Relaxed structures: CaMnRuGe2

Films of CaMnRuGe2 with (100) faces were cut to different thicknesses. Each has the bulk's composition, and bare surfaces. The in-plane lattice was held at the bulk's, and all atoms relaxed.

The (100) surface of CaMnRuGe2 (I-4m2), 4.0 Å film, spin-polarized, relaxed in PBEsol:
10
Lattice="10.7282 0 0 0 4.0086 0 0 0 15.0043" pbc="T T F"
Ge 1.055 2.004 5.896
Mn 2.569 0 6.061
Ge 9.253 2.004 6.601
Ca 5.753 2.004 6.793
Ru 8.191 0 7.414
Ru 2.827 2.004 7.59
Ca 0.389 0 8.211
Ge 3.889 0 8.404
Mn 7.933 2.004 8.943
Ge 6.419 0 9.108

The (100) surface of CaMnRuGe2 (I-4m2), 6.0 Å film, spin-polarized, relaxed in PBEsol:
15
Lattice="10.7282 0 0 0 4.0086 0 0 0 17.0085" pbc="T T F"
Ge 9.358 2.004 6.266
Ge 1.226 2.004 6.487
Ca 5.573 2.004 6.511
Ru 8.106 0 6.614
Mn 2.5 0 6.786
Ge 4.206 0 8.504
Ge 6.683 0 8.504
Ca 10.596 0 8.504
Ru 2.716 2.004 8.504
Mn 8.1 2.004 8.504
Mn 2.5 0 10.223
Ru 8.106 0 10.395
Ge 1.226 2.004 10.521
Ca 5.573 2.004 10.498
Ge 9.358 2.004 10.742

The (100) surface of CaMnRuGe2 (I-4m2), 8.0 Å film, spin-polarized, relaxed in PBEsol:
20
Lattice="10.7282 0 0 0 4.0086 0 0 0 19.0128" pbc="T T F"
Ge 1.241 2.004 6.341
Ge 9.333 2.004 6.29
Mn 2.562 0 6.624
Ca 5.607 2.004 6.604
Ru 8.1 0 6.818
Ca 10.68 0 8.346
Ru 2.707 2.004 8.377
Ge 4.108 0 8.518
Mn 8.043 2.004 8.534
Ge 6.623 0 8.712
Ge 1.259 2.004 10.301
Mn 2.679 0 10.479
Ge 9.472 2.004 10.495
Ru 8.071 0 10.636
Ca 5.316 2.004 10.667
Ru 2.736 2.004 12.195
Ca 0.243 0 12.409
Mn 7.926 2.004 12.389
Ge 3.969 0 12.722
Ge 6.605 0 12.672
